Relaxed structures from a DFT study of these cases:
- an N vacancy with added 2 H near the interface of SiO2 on GaN(1-100)
- an N vacancy near the interface of SiO2 on GaN(1-100)

They can include metastable forms and reference structures, such as a clean host or a free molecule. Learned potentials proposed many of the starting structures, and made any amorphous part.

A periodic cell (Ga80H4N79O70Si35, charge +2, net moment 1 μB), relaxed in r2SCAN:
268
Lattice="12.7344 0 0 0 10.3688 0 -0.7418 0.9081 25.2844" pbc="T T T"
N 10.877 4.691 0.444
Ga 10.909 2.719 0.603
N 4.56 4.851 0.597
Ga 10.934 7.926 0.646
Ga 1.402 8.037 0.585
N 1.464 10.025 0.59
Ga 1.409 2.789 0.676
N 7.692 4.622 0.698
N 1.393 4.744 0.668
Ga 7.744 8.024 0.694
N 10.85 9.882 0.658
Ga 4.591 2.889 0.788
Ga 4.551 8.069 0.801
N 4.621 10.021 0.825
Ga 7.734 2.709 0.95
N 7.698 9.995 0.904
Ga 12.527 0.234 1.493
Ga 12.483 5.422 1.473
N 12.52 2.185 1.581
Ga 6.155 5.437 1.642
Ga 9.325 5.366 1.555
Ga 2.968 5.482 1.588
N 9.346 7.314 1.636
N 12.557 7.375 1.581
Ga 9.348 0.213 1.73
Ga 2.986 0.286 1.686
N 2.985 2.238 1.686
N 9.406 2.159 1.736
N 2.923 7.424 1.675
N 6.161 7.38 1.685
Ga 6.148 0.276 1.835
N 6.11 2.216 1.833
Ga 12.534 2.83 3.416
N 2.995 4.82 3.441
N 9.367 4.784 3.432
N 12.528 4.794 3.36
Ga 12.555 8.014 3.417
N 12.552 9.978 3.383
Ga 9.394 2.831 3.526
Ga 2.988 2.864 3.502
N 6.172 4.816 3.496
Ga 2.962 8.035 3.501
Ga 6.181 8.013 3.519
Ga 9.373 7.981 3.468
N 9.374 9.939 3.539
N 2.989 9.992 3.506
Ga 6.168 2.866 3.605
N 6.173 9.962 3.618
Ga 1.377 5.441 4.34
Ga 10.97 5.432 4.347
Ga 10.989 0.236 4.381
Ga 1.378 0.262 4.372
N 1.38 2.218 4.395
N 10.986 2.194 4.426
Ga 7.79 5.437 4.391
Ga 4.572 5.458 4.401
N 1.377 7.392 4.425
N 4.565 7.403 4.436
N 7.785 7.382 4.434
N 10.982 7.382 4.401
Ga 7.794 0.245 4.457
Ga 4.564 0.263 4.458
N 4.559 2.217 4.47
N 7.796 2.204 4.461
Ga 1.404 2.856 6.223
Ga 10.984 2.853 6.242
N 1.405 4.813 6.211
N 7.81 4.81 6.248
N 10.981 4.809 6.217
Ga 10.997 8.033 6.234
N 1.41 9.994 6.231
N 10.994 9.986 6.242
Ga 4.597 2.864 6.276
Ga 7.81 2.856 6.276
N 4.607 4.819 6.254
Ga 1.41 8.039 6.25
Ga 4.598 8.041 6.267
Ga 7.8 8.036 6.258
N 4.591 9.99 6.291
N 7.807 9.987 6.297
Ga 2.999 5.453 7.137
Ga -0.162 0.264 7.161
Ga 2.993 0.267 7.163
Ga 6.198 0.268 7.168
Ga 9.411 0.27 7.166
N -0.173 2.219 7.184
N 2.993 2.22 7.165
N 6.208 2.225 7.184
N 9.404 2.225 7.211
Ga 9.404 5.448 7.161
Ga -0.174 5.452 7.152
Ga 6.216 5.456 7.155
N -0.159 7.404 7.229
N 3 7.407 7.209
N 6.201 7.408 7.199
N 9.409 7.403 7.181
Ga -0.162 2.872 8.995
Ga 3.029 2.864 8.974
Ga 6.233 2.88 8.999
Ga 9.406 2.878 9.038
N -0.167 4.831 9.024
N 3.022 4.823 8.99
N 6.249 4.835 9.012
N 9.424 4.829 9.03
Ga 3.048 8.059 9.034
Ga 6.225 8.056 9.026
Ga 9.415 8.068 8.987
N -0.148 9.998 9.021
N 3.017 10 9.013
N 6.213 10.004 9.008
N 9.425 10.02 9.028
Ga -0.124 8.054 9.06
N 1.433 2.205 9.886
N 4.633 2.223 9.885
Ga 1.438 5.472 9.9
Ga 4.635 5.474 9.874
N 7.852 7.417 9.94
Ga 1.44 10.614 9.939
Ga 4.617 10.635 9.914
Ga 7.798 10.675 9.89
Ga 11.019 10.672 9.926
N 7.809 2.263 9.984
N 11.002 2.257 9.995
Ga 7.841 5.46 9.956
Ga 10.99 5.453 9.98
N 4.626 7.426 9.999
N 11.007 7.413 9.995
N 1.478 7.418 10.065
Ga 1.472 2.854 11.663
Ga 4.65 2.885 11.675
N 1.451 4.841 11.728
N 4.664 4.843 11.685
Ga 7.873 8.103 11.727
Ga 10.902 8.133 11.744
N 4.609 10.004 11.747
N 7.798 10.038 11.704
Ga 7.799 2.917 11.826
Ga 11.031 2.883 11.831
N 7.888 4.864 11.834
Ga 4.696 8.074 11.841
N 1.46 9.955 11.798
N 11.03 10.032 11.791
N 10.974 4.872 11.88
Ga 1.627 8.053 11.917
N 3.05 2.264 12.557
Ga 3.089 5.418 12.635
Ga 9.372 10.695 12.606
N -0.059 2.148 12.683
N 6.189 2.205 12.744
N 9.418 2.244 12.686
Ga 6.236 5.44 12.676
N 6.351 7.398 12.672
Ga 6.207 10.614 12.694
Ga -0.102 5.269 12.762
Ga -0.107 10.534 12.767
Ga 3.065 10.657 12.754
Ga 9.401 5.538 12.906
N 9.483 7.551 12.876
N 3.171 7.369 13.081
H 9.418 2.488 13.681
Si 3.021 2.909 14.198
O 2.974 4.495 14.159
O 6.074 4.486 14.207
O 6.08 9.614 14.22
O 9.169 9.991 14.235
H 2.916 10.35 14.228
Si 0.169 2.745 14.323
Si 5.878 2.909 14.349
O -0.151 4.32 14.312
Si 6.406 8.053 14.319
O -0.057 9.444 14.329
Si 9.265 8.417 14.472
O 9.312 5.327 14.704
O 1.652 2.358 14.871
O 4.401 2.409 14.854
Si 3.662 7.453 14.862
O 5.252 7.111 14.968
O 7.859 7.798 15.012
O 11.9 1.793 15.152
O 6.834 2.269 15.446
O 10.511 8.311 15.523
Si 12.101 8.597 15.525
O 3.643 8.903 15.601
O 2.854 6.438 15.835
O -0.099 7.094 15.88
O 10.056 3.293 16.074
Si 9.27 4.709 16.186
Si 11.177 2.258 16.52
O 7.83 4.256 16.757
Si 7.202 2.779 16.94
O 10.597 0.911 17.195
O 0.175 9.005 17.21
Si 3.832 9.171 17.198
O 9.882 5.656 17.348
O 8.055 1.506 17.396
O -0.492 3.017 17.459
Si 2.874 6.36 17.469
Si 0.056 7.261 17.505
O 2.609 10.223 17.451
O 3.633 7.717 17.919
O 5.193 9.724 17.877
O 1.332 6.475 18.003
O 6.075 2.988 18.063
Si 9.326 1.039 18.214
O 3.478 5.037 18.152
Si 1.235 9.955 18.23
O 11.548 7.173 18.479
O 0.512 0.93 18.642
Si 0.273 2.537 18.801
Si 10.118 6.417 18.755
O 1.619 3.361 18.878
O 9.048 9.994 18.868
O 8.924 7.447 19.098
O 9.66 2.272 19.21
Si 3.025 3.968 19.32
O 1.587 8.966 19.439
Si 5.628 2.53 19.546
O 4.032 2.732 19.489
Si 5.538 9.835 19.496
O 5.975 0.983 19.822
Si 8.486 8.831 19.828
O 6.848 8.93 19.903
O 12.109 2.818 20.096
O 10.37 5.488 20.052
O 4.129 9.527 20.281
Si 10.626 2.322 20.516
Si 2.73 8.741 20.619
O 6.312 3.379 20.748
O 3.148 7.2 20.729
O 2.935 4.674 20.762
O 10.745 0.794 20.965
O 5.341 5.77 21.147
O 8.074 5.272 21.203
O 9.301 8.983 21.243
Si 9.662 4.968 21.423
Si 3.738 5.893 21.447
O 9.97 3.377 21.537
Si 6.568 4.765 21.547
O 11.963 8.925 21.787
Si 10.594 9.808 21.831
O 1.924 9.158 21.937
O 10.3 5.652 22.77
Si 0.517 9.282 22.751
O 3.404 5.889 23.04
O 0.284 10.87 23.09
O 6.553 4.688 23.168
O 10.486 10.36 23.338
O 2.623 0.858 23.826
O 8.204 11.061 23.821
O 8.24 6.56 23.93
O 5.427 11.089 23.886
Si 9.843 6.424 24.133
O 5.598 6.851 24.113
O 0.573 8.434 24.12
Si 1.088 1.271 24.241
Si 6.846 5.855 24.249
Si 9.739 1.024 24.299
Si 4.003 6.659 24.329
O 10.114 2.583 24.373
O 0.793 2.838 24.36
O 10.417 7.888 24.368
Si 6.857 1.192 24.546
Si 4.017 1.3 24.491
O 4.047 2.897 24.531
O 3.451 8.142 24.506
H 7.075 8.719 24.474
O 6.965 2.766 24.663
H 0.683 5.992 24.986

A periodic cell (Ga80H4N79O70Si35, charge +3), relaxed in r2SCAN:
268
Lattice="12.7344 0 0 0 10.3688 0 -0.7418 0.9081 25.2844" pbc="T T T"
N 10.878 4.687 0.435
Ga 10.903 2.714 0.581
N 4.561 4.837 0.604
Ga 10.932 7.921 0.627
Ga 1.394 8.035 0.593
N 10.851 9.874 0.634
N 1.462 10.022 0.586
Ga 1.402 2.788 0.66
N 7.697 4.611 0.693
N 1.388 4.741 0.658
Ga 7.739 8.012 0.673
Ga 4.589 2.88 0.777
Ga 4.546 8.059 0.78
N 4.619 10.011 0.812
Ga 7.73 2.697 0.928
N 7.697 9.98 0.889
Ga 12.52 0.232 1.468
Ga 9.325 5.359 1.537
Ga 12.477 5.418 1.455
N 12.513 2.181 1.566
Ga 6.156 5.427 1.628
Ga 2.963 5.478 1.572
N 9.342 7.306 1.619
N 12.547 7.369 1.579
Ga 9.346 0.205 1.701
Ga 2.985 0.281 1.668
N 9.403 2.149 1.72
N 2.979 2.232 1.672
N 2.92 7.418 1.668
N 6.156 7.369 1.669
Ga 6.146 0.266 1.813
N 6.108 2.204 1.82
Ga 12.517 2.827 3.393
N 2.976 4.816 3.431
N 9.351 4.778 3.423
N 12.511 4.789 3.35
Ga 9.357 7.976 3.442
Ga 12.536 8.012 3.4
N 12.534 9.975 3.368
Ga 9.378 2.826 3.502
Ga 2.973 2.86 3.48
N 6.156 4.808 3.488
Ga 2.947 8.031 3.482
Ga 6.164 8.006 3.493
N 9.358 9.933 3.52
N 2.973 9.988 3.493
Ga 6.154 2.859 3.583
N 6.156 9.954 3.601
Ga 1.359 0.261 4.342
Ga 1.358 5.439 4.317
Ga 10.952 5.429 4.325
Ga 7.777 0.24 4.426
Ga 10.97 0.234 4.352
Ga 4.549 0.26 4.43
N 1.363 2.216 4.379
N 7.781 2.197 4.446
N 10.97 2.19 4.412
Ga 7.772 5.431 4.369
Ga 4.553 5.452 4.379
N 1.359 7.389 4.412
N 4.548 7.397 4.419
N 7.768 7.375 4.412
N 10.965 7.378 4.389
N 4.544 2.213 4.454
Ga 1.377 2.858 6.195
Ga 7.78 2.853 6.249
Ga 10.956 2.853 6.216
N 1.376 4.813 6.201
N 4.576 4.816 6.245
N 7.778 4.807 6.238
N 10.954 4.808 6.208
Ga 1.381 8.041 6.223
Ga 4.57 8.04 6.235
Ga 7.767 8.034 6.222
Ga 10.97 8.033 6.206
N 1.381 9.995 6.213
N 10.963 9.985 6.224
Ga 4.571 2.863 6.25
N 4.564 9.988 6.271
N 7.773 9.982 6.274
Ga -0.193 0.268 7.122
Ga 2.967 0.272 7.124
Ga 6.167 0.268 7.139
Ga 9.374 0.271 7.126
N 2.966 2.223 7.147
Ga 9.373 5.444 7.133
Ga -0.202 5.456 7.128
Ga 2.967 5.452 7.114
Ga 6.183 5.453 7.134
N -0.2 2.221 7.167
N 6.179 2.223 7.17
N 9.374 2.224 7.192
N -0.186 7.408 7.221
N 2.968 7.404 7.188
N 6.169 7.404 7.174
N 9.378 7.396 7.15
Ga 2.999 2.876 8.944
Ga 9.353 8.065 8.93
Ga -0.198 2.885 8.963
Ga 6.193 2.88 8.976
Ga 9.355 2.883 9.004
N -0.202 4.842 9.017
N 2.977 4.832 8.985
N 6.202 4.834 9.005
N 9.382 4.832 9.018
Ga -0.163 8.068 9.034
Ga 3.017 8.063 8.988
Ga 6.177 8.059 8.983
N -0.191 10.007 8.998
N 2.981 10.001 8.984
N 6.17 10.005 8.99
N 9.37 10.014 8.996
N 1.398 2.22 9.86
N 4.592 2.229 9.875
Ga 1.397 5.473 9.895
Ga 4.589 5.474 9.864
Ga 7.794 5.455 9.933
N 7.8 7.414 9.902
Ga 1.407 10.639 9.874
Ga 4.576 10.644 9.885
Ga 7.752 10.676 9.867
Ga 10.96 10.691 9.853
N 7.77 2.261 9.97
N 10.959 2.264 9.959
Ga 10.951 5.445 9.955
N 4.577 7.429 9.977
N 10.968 7.407 9.969
N 1.435 7.425 10.078
Ga 1.454 2.821 11.639
Ga 10.656 8.21 11.614
Ga 4.609 2.893 11.661
N 1.402 4.845 11.74
N 4.596 4.851 11.687
Ga 7.762 8.097 11.675
N 1.435 9.993 11.745
N 4.554 10.006 11.723
N 7.738 10.034 11.692
N 10.927 10.06 11.726
Ga 10.954 2.828 11.792
Ga 7.739 2.911 11.806
N 7.832 4.854 11.818
Ga 4.666 8.078 11.807
Ga 1.798 8.152 11.82
N 10.925 4.849 11.867
N 3.018 2.27 12.557
N 6.273 7.387 12.643
Ga -0.178 10.499 12.64
Ga 9.287 10.7 12.62
N -0.105 2.116 12.653
N 6.138 2.208 12.733
N 9.355 2.24 12.69
Ga 3.042 5.426 12.671
Ga 6.178 5.429 12.663
Ga 6.146 10.622 12.676
Ga -0.163 4.954 12.756
N 9.374 7.508 12.796
Ga 3.034 10.681 12.751
Ga 9.338 5.492 12.893
N 3.1 7.389 13.087
H 9.371 2.508 13.679
O -0.21 9.091 14
Si 2.978 2.902 14.209
O 2.87 4.486 14.18
O 6.034 4.487 14.2
O 6.033 9.609 14.192
O 9.188 9.911 14.225
H 2.858 10.286 14.202
Si 0.134 2.612 14.336
Si 6.311 8.041 14.288
Si 5.845 2.909 14.352
O -0.209 4.192 14.372
Si 9.143 8.329 14.382
O 9.397 5.28 14.687
O 4.364 2.416 14.849
O 1.63 2.268 14.851
O 5.164 7.101 14.932
Si 3.591 7.507 14.918
O 7.759 7.734 14.957
O 11.88 1.611 15.118
Si 11.938 8.3 15.218
O 6.809 2.254 15.424
O 10.397 8.012 15.377
O 3.647 8.948 15.667
O 2.782 6.48 15.861
O -0.036 7.157 15.981
O 10.174 3.248 16.07
Si 9.367 4.656 16.183
Si 11.235 2.146 16.524
O 7.912 4.197 16.696
Si 7.253 2.739 16.913
O 10.635 0.839 17.238
O 8.118 1.452 17.295
O 9.95 5.618 17.344
Si 3.888 9.184 17.284
O -0.344 2.86 17.375
Si 2.847 6.38 17.512
O 0.392 9.058 17.466
Si 0.12 7.444 17.633
O 2.752 10.295 17.612
O 3.649 7.713 17.942
O 5.284 9.651 17.952
O 6.169 2.971 18.064
O 3.497 5.05 18.133
O 1.323 6.496 18.072
Si 9.33 0.992 18.212
Si 1.386 9.985 18.415
O 11.527 7.254 18.474
Si 0.338 2.533 18.814
Si 10.156 6.409 18.751
O 0.655 0.95 18.853
O 1.645 3.418 18.892
O 9.03 9.951 18.851
O 8.926 7.4 19.086
O 9.617 2.234 19.206
Si 3.076 3.974 19.308
O 4.089 2.735 19.44
Si 5.685 2.519 19.541
O 1.753 9.007 19.618
Si 5.623 9.813 19.572
O 6.052 0.979 19.821
Si 8.533 8.784 19.843
O 12.068 2.89 20.006
O 10.423 5.485 20.048
O 6.91 8.899 19.995
O 4.26 9.53 20.427
Si 10.632 2.317 20.479
O 6.355 3.365 20.749
O 3.008 4.66 20.759
O 3.249 7.198 20.806
Si 2.865 8.747 20.775
O 10.822 0.79 20.92
O 8.12 5.266 21.191
O 5.402 5.756 21.168
O 9.401 8.95 21.218
Si 9.704 4.957 21.412
O 9.989 3.361 21.521
Si 6.624 4.747 21.548
Si 3.804 5.859 21.476
O 12.041 8.919 21.778
Si 10.674 9.807 21.8
O 2.034 9.12 22.092
O 10.322 5.637 22.771
Si 0.567 9.257 22.781
O 3.439 5.818 23.062
O 0.302 10.847 23.096
O 6.61 4.67 23.171
O 10.508 10.37 23.299
O 2.626 0.873 23.823
O 8.21 11.036 23.805
O 8.252 6.572 23.932
O 5.429 11.074 23.872
Si 9.856 6.423 24.119
O 5.607 6.831 24.115
O 0.555 8.404 24.148
Si 1.09 1.272 24.235
Si 6.866 5.85 24.241
Si 9.745 1.014 24.267
O 0.782 2.836 24.348
Si 4.013 6.629 24.332
O 10.11 2.576 24.356
O 10.434 7.885 24.357
Si 6.863 1.171 24.526
Si 4.026 1.298 24.478
O 4.069 2.894 24.524
O 3.449 8.108 24.501
H 7.062 8.712 24.454
O 6.973 2.743 24.651
H 0.677 5.993 24.977

A periodic cell (Ga80H4N79O70Si35, charge +3), relaxed in r2SCAN:
268
Lattice="12.7344 0 0 0 10.3688 0 -0.7418 0.9081 25.2844" pbc="T T T"
N 10.875 4.693 0.446
Ga 10.908 2.722 0.598
N 4.558 4.852 0.595
Ga 10.934 7.929 0.639
Ga 1.401 8.04 0.581
N 1.463 10.026 0.587
Ga 1.408 2.791 0.668
N 7.691 4.626 0.698
N 1.391 4.747 0.666
Ga 7.744 8.028 0.688
N 10.85 9.884 0.654
Ga 4.59 2.891 0.782
Ga 4.549 8.07 0.792
N 4.619 10.022 0.821
Ga 7.733 2.713 0.944
N 7.698 9.997 0.901
Ga 12.526 0.238 1.483
Ga 12.482 5.426 1.466
N 12.52 2.189 1.579
Ga 6.153 5.44 1.635
Ga 9.324 5.37 1.55
Ga 2.967 5.485 1.582
N 9.346 7.318 1.635
N 12.556 7.378 1.58
Ga 9.347 0.217 1.722
Ga 2.985 0.29 1.678
N 2.984 2.241 1.684
N 9.405 2.162 1.734
N 2.922 7.427 1.674
N 6.16 7.383 1.681
Ga 6.146 0.279 1.827
N 6.109 2.219 1.83
Ga 12.534 2.837 3.409
N 2.994 4.827 3.442
N 9.367 4.79 3.434
N 12.528 4.8 3.362
Ga 12.555 8.021 3.41
N 12.552 9.985 3.381
Ga 9.394 2.838 3.519
Ga 2.988 2.87 3.495
N 6.171 4.822 3.497
Ga 2.961 8.041 3.493
Ga 6.18 8.019 3.509
Ga 9.374 7.988 3.46
N 9.374 9.945 3.537
N 2.989 9.999 3.504
Ga 6.167 2.872 3.598
N 6.173 9.968 3.615
Ga 1.377 5.449 4.334
Ga 10.97 5.44 4.341
Ga 10.989 0.245 4.371
Ga 1.378 0.271 4.361
Ga 4.565 0.271 4.448
Ga 7.794 0.253 4.447
N 1.38 2.227 4.396
N 10.987 2.202 4.427
Ga 7.789 5.444 4.385
Ga 4.571 5.465 4.396
N 1.376 7.4 4.427
N 4.565 7.41 4.435
N 7.785 7.389 4.43
N 10.984 7.39 4.403
N 4.559 2.225 4.47
N 7.796 2.212 4.461
Ga 1.405 2.869 6.216
Ga 10.984 2.865 6.235
N 1.405 4.826 6.218
N 10.984 4.822 6.224
Ga 7.799 8.047 6.244
Ga 11 8.046 6.226
Ga 1.41 8.052 6.243
N 1.411 10.006 6.232
N 10.995 9.998 6.242
Ga 4.598 2.876 6.269
Ga 7.809 2.867 6.268
N 4.606 4.83 6.261
N 7.81 4.821 6.253
Ga 4.601 8.052 6.255
N 4.593 10.001 6.289
N 7.807 9.998 6.295
Ga -0.161 0.28 7.148
Ga 2.997 0.283 7.15
Ga -0.173 5.468 7.15
Ga 2.998 5.464 7.136
Ga 6.199 0.281 7.159
Ga 9.41 0.285 7.154
N -0.172 2.235 7.189
N 2.994 2.235 7.168
N 6.209 2.237 7.187
N 9.404 2.239 7.213
Ga 6.216 5.467 7.152
Ga 9.406 5.458 7.156
N -0.156 7.421 7.242
N 3 7.417 7.208
N 6.203 7.419 7.198
N 9.41 7.413 7.176
Ga -0.16 2.897 8.989
Ga 3.035 2.885 8.969
Ga 6.235 2.895 8.995
Ga 9.399 2.898 9.029
N 3.018 4.844 9.007
N 9.428 4.849 9.042
N -0.164 4.855 9.039
N 6.249 4.851 9.022
Ga 3.064 8.076 9.012
Ga 6.229 8.074 9.013
Ga 9.403 8.083 8.962
N -0.146 10.019 9.023
N 3.022 10.014 9.011
N 6.216 10.02 9.008
N 9.424 10.033 9.027
Ga -0.122 8.081 9.061
N 1.435 2.231 9.887
N 4.633 2.241 9.891
Ga 1.436 5.484 9.917
Ga 4.636 5.487 9.88
N 7.854 7.435 9.944
Ga 1.445 10.647 9.913
Ga 4.622 10.654 9.908
Ga 7.798 10.693 9.887
Ga 11.016 10.704 9.901
N 7.811 2.279 9.989
N 11.002 2.28 9.992
Ga 7.84 5.476 9.959
Ga 10.993 5.464 9.989
N 4.63 7.443 10.002
N 11.012 7.427 10.006
N 1.483 7.437 10.098
Ga 1.486 2.833 11.669
Ga 4.658 2.903 11.677
N 4.658 4.861 11.7
Ga 7.85 8.121 11.729
Ga 10.73 8.227 11.666
N 4.616 10.017 11.746
N 7.797 10.055 11.708
Ga 7.793 2.937 11.826
Ga 11.011 2.854 11.827
N 1.44 4.86 11.762
N 7.89 4.883 11.843
Ga 4.747 8.09 11.834
Ga 1.865 8.161 11.835
N 1.482 9.997 11.786
N 11.011 10.075 11.782
N 10.976 4.879 11.908
N 3.062 2.281 12.57
Ga 9.35 10.729 12.627
N -0.058 2.135 12.701
N 6.189 2.224 12.75
N 9.405 2.269 12.704
Ga 3.094 5.42 12.666
Ga 6.237 5.449 12.688
N 6.359 7.407 12.688
Ga 6.211 10.635 12.702
Ga -0.113 4.996 12.805
Ga -0.107 10.503 12.759
Ga 3.092 10.691 12.769
Ga 9.39 5.545 12.932
N 9.478 7.561 12.894
N 3.183 7.379 13.084
H 9.413 2.523 13.697
Si 3.02 2.906 14.221
O 2.915 4.489 14.181
O 6.064 4.502 14.219
O -0.05 9.303 14.239
O 6.083 9.628 14.221
O 9.173 10.008 14.246
H 2.925 10.333 14.227
Si 6.412 8.07 14.337
Si 0.177 2.647 14.376
Si 5.883 2.923 14.362
O -0.164 4.225 14.416
Si 9.269 8.438 14.498
O 9.33 5.325 14.722
O 1.674 2.291 14.888
O 4.406 2.424 14.865
Si 3.671 7.473 14.884
O 5.257 7.12 14.972
O 7.863 7.812 15.025
O 11.914 1.674 15.179
O 6.842 2.272 15.444
O 10.517 8.331 15.538
Si 12.115 8.563 15.523
O 3.655 8.921 15.61
O 2.856 6.446 15.829
O -0.122 7.046 15.873
O 10.083 3.255 16.027
Si 9.301 4.675 16.196
Si 11.171 2.204 16.528
O 7.864 4.223 16.768
Si 7.213 2.755 16.95
O 10.586 0.875 17.221
O 0.183 8.98 17.165
Si 3.836 9.169 17.217
O 8.056 1.467 17.376
O -0.488 2.981 17.438
O 9.918 5.615 17.359
Si 2.875 6.348 17.471
Si 0.046 7.228 17.5
O 2.606 10.215 17.456
O 3.633 7.706 17.914
O 5.198 9.715 17.887
O 1.33 6.454 17.992
O 6.092 2.968 18.072
O 3.471 5.016 18.139
Si 9.307 1.009 18.231
Si 1.23 9.936 18.226
O 11.546 7.171 18.48
O 0.496 0.904 18.634
Si 0.267 2.514 18.795
Si 10.122 6.396 18.765
O 1.615 3.336 18.874
O 9.022 9.966 18.879
O 8.919 7.42 19.095
O 9.63 2.255 19.212
Si 3.022 3.947 19.315
O 1.573 8.936 19.424
O 4.032 2.712 19.473
Si 5.536 9.817 19.512
Si 5.629 2.512 19.555
O 5.975 0.965 19.836
Si 8.473 8.798 19.841
O 6.836 8.899 19.919
O 12.089 2.8 20.076
O 10.378 5.474 20.062
O 4.114 9.51 20.274
Si 10.609 2.304 20.512
Si 2.718 8.72 20.615
O 3.135 7.18 20.719
O 6.302 3.367 20.756
O 2.938 4.655 20.755
O 10.729 0.774 20.953
O 5.338 5.762 21.142
O 8.074 5.257 21.2
O 9.295 8.955 21.25
Si 9.66 4.953 21.43
Si 3.735 5.878 21.442
O 9.965 3.36 21.539
Si 6.565 4.757 21.547
O 11.957 8.914 21.788
Si 10.585 9.792 21.831
O 1.912 9.148 21.927
Si 0.51 9.276 22.748
O 10.296 5.638 22.776
O 3.404 5.883 23.035
O 0.281 10.866 23.086
O 6.55 4.691 23.169
O 10.483 10.357 23.334
O 2.621 0.856 23.821
O 8.203 11.063 23.817
O 8.239 6.564 23.93
O 5.426 11.09 23.883
Si 9.842 6.423 24.131
O 5.595 6.855 24.113
O 0.57 8.431 24.119
Si 1.086 1.271 24.233
Si 6.845 5.86 24.246
Si 9.738 1.025 24.293
Si 4 6.658 24.323
O 10.116 2.583 24.371
O 0.791 2.837 24.355
O 10.421 7.885 24.366
Si 6.856 1.194 24.54
Si 4.015 1.3 24.484
O 4.045 2.897 24.527
O 3.442 8.139 24.502
H 7.077 8.72 24.469
O 6.964 2.768 24.66
H 0.681 5.996 24.984
